Relaxed point defects in CaSe (P63/mmc)

Each is one defect in a periodic cell, named by the atoms that it adds and removes. Nearby atoms may have rearranged, and its site needn't be the most stable one. Unless it was free, the lattice is the bulk crystal's, which may come from another functional.

One Ca vacancy (Ca63Se64, charge -2), relaxed in r2SCAN:
127
Lattice="0 0 14.0326 16.6473 0 0 8.3236 14.4169 0" pbc="T T T"
Se 8.323 0 0.006
Se 6.249 3.603 0.015
Se 10.398 3.603 0.015
Se 8.323 7.209 0.016
Se 12.484 7.216 0.015
Se 16.647 7.215 0.005
Se 20.811 7.215 0.015
Se 10.409 10.808 0.015
Se 14.567 10.813 0.006
Se 18.728 10.813 0.006
Se 22.885 10.808 0.015
Se 12.491 14.414 0.004
Se 20.803 14.414 0.004
Ca 4.068 2.411 1.726
Ca 8.324 2.403 1.731
Ca 12.579 2.412 1.726
Ca 14.606 5.922 1.726
Ca 18.689 5.922 1.726
Ca 6.229 5.999 1.731
Ca 10.418 6 1.731
Ca 8.323 9.627 1.731
Ca 12.486 9.612 1.731
Ca 16.647 9.598 1.732
Ca 20.809 9.611 1.731
Ca 14.554 13.223 1.732
Ca 18.74 13.223 1.732
Ca 10.35 13.293 1.726
Ca 22.944 13.293 1.726
Se 6.258 1.205 3.511
Se 10.389 1.205 3.511
Se 4.171 4.811 3.53
Se 8.323 4.813 3.521
Se 12.476 4.811 3.529
Se 6.249 8.406 3.521
Se 10.398 8.406 3.521
Se 14.555 8.421 3.511
Se 18.739 8.42 3.511
Se 8.323 12.003 3.529
Se 12.489 11.999 3.511
Se 16.647 12.014 3.513
Se 20.805 11.999 3.511
Se 2.203 1.131 3.582
Se 14.444 1.131 3.582
Se 16.647 4.946 3.582
Ca 16.647 2.403 4.987
Ca 4.158 2.383 5.308
Ca 8.324 2.399 5.296
Ca 12.489 2.383 5.308
Ca 6.238 6.004 5.308
Ca 10.41 6.004 5.308
Ca 14.586 6.014 5.308
Ca 18.709 6.014 5.308
Ca 8.323 9.618 5.307
Ca 12.489 9.613 5.296
Ca 16.647 9.605 5.294
Ca 20.806 9.613 5.296
Ca 10.42 13.229 5.308
Ca 14.561 13.219 5.294
Ca 18.733 13.219 5.294
Ca 22.874 13.229 5.307
Se 16.647 0.014 7.003
Se 6.252 3.605 7.03
Se 10.395 3.605 7.03
Se 14.578 3.598 7.003
Se 18.716 3.597 7.002
Se 4.167 7.216 7.03
Se 8.323 7.209 7.024
Se 12.48 7.216 7.03
Se 6.239 10.805 7.03
Se 10.408 10.805 7.03
Se 14.568 10.814 7.026
Se 18.726 10.814 7.026
Se 16.647 14.415 7.026
Se 16.647 7.237 7.051
Se 12.51 14.403 7.051
Se 20.784 14.403 7.051
Ca 2.07 1.208 8.73
Ca 14.577 1.208 8.73
Ca 4.142 4.794 8.736
Ca 12.505 4.794 8.736
Ca 16.647 4.793 8.73
Ca 8.323 12.037 8.736
Ca 16.647 12.014 8.748
Ca 6.242 1.203 8.753
Ca 10.405 1.203 8.753
Ca 8.323 4.809 8.752
Ca 6.245 8.409 8.752
Ca 10.402 8.409 8.752
Ca 14.566 8.409 8.753
Ca 18.729 8.409 8.753
Ca 12.484 12.014 8.753
Ca 20.81 12.014 8.753
Se 4.166 2.396 10.518
Se 8.323 2.404 10.541
Se 12.481 2.397 10.518
Se 16.647 2.403 10.514
Se 6.247 6.01 10.528
Se 10.4 6.01 10.528
Se 14.571 6.015 10.518
Se 18.724 6.015 10.518
Se 8.323 9.607 10.528
Se 12.485 9.611 10.541
Se 16.647 9.618 10.542
Se 20.809 9.612 10.541
Se 10.413 13.216 10.518
Se 14.572 13.213 10.542
Se 18.722 13.213 10.542
Se 22.882 13.216 10.518
Ca 6.227 1.211 12.329
Ca 10.419 1.211 12.329
Ca 4.156 4.802 12.318
Ca 8.323 4.805 12.332
Ca 12.491 4.803 12.318
Ca 6.242 8.411 12.332
Ca 10.405 8.411 12.332
Ca 14.566 8.392 12.329
Ca 18.729 8.393 12.329
Ca 8.323 12.021 12.318
Ca 12.47 12.023 12.329
Ca 16.647 12.014 12.33
Ca 20.824 12.023 12.329
Ca 2.038 1.226 12.372
Ca 14.609 1.227 12.372
Ca 16.647 4.756 12.372
Se 2.139 3.638 13.977
Se 14.508 3.638 13.977
Se 8.323 14.349 13.977
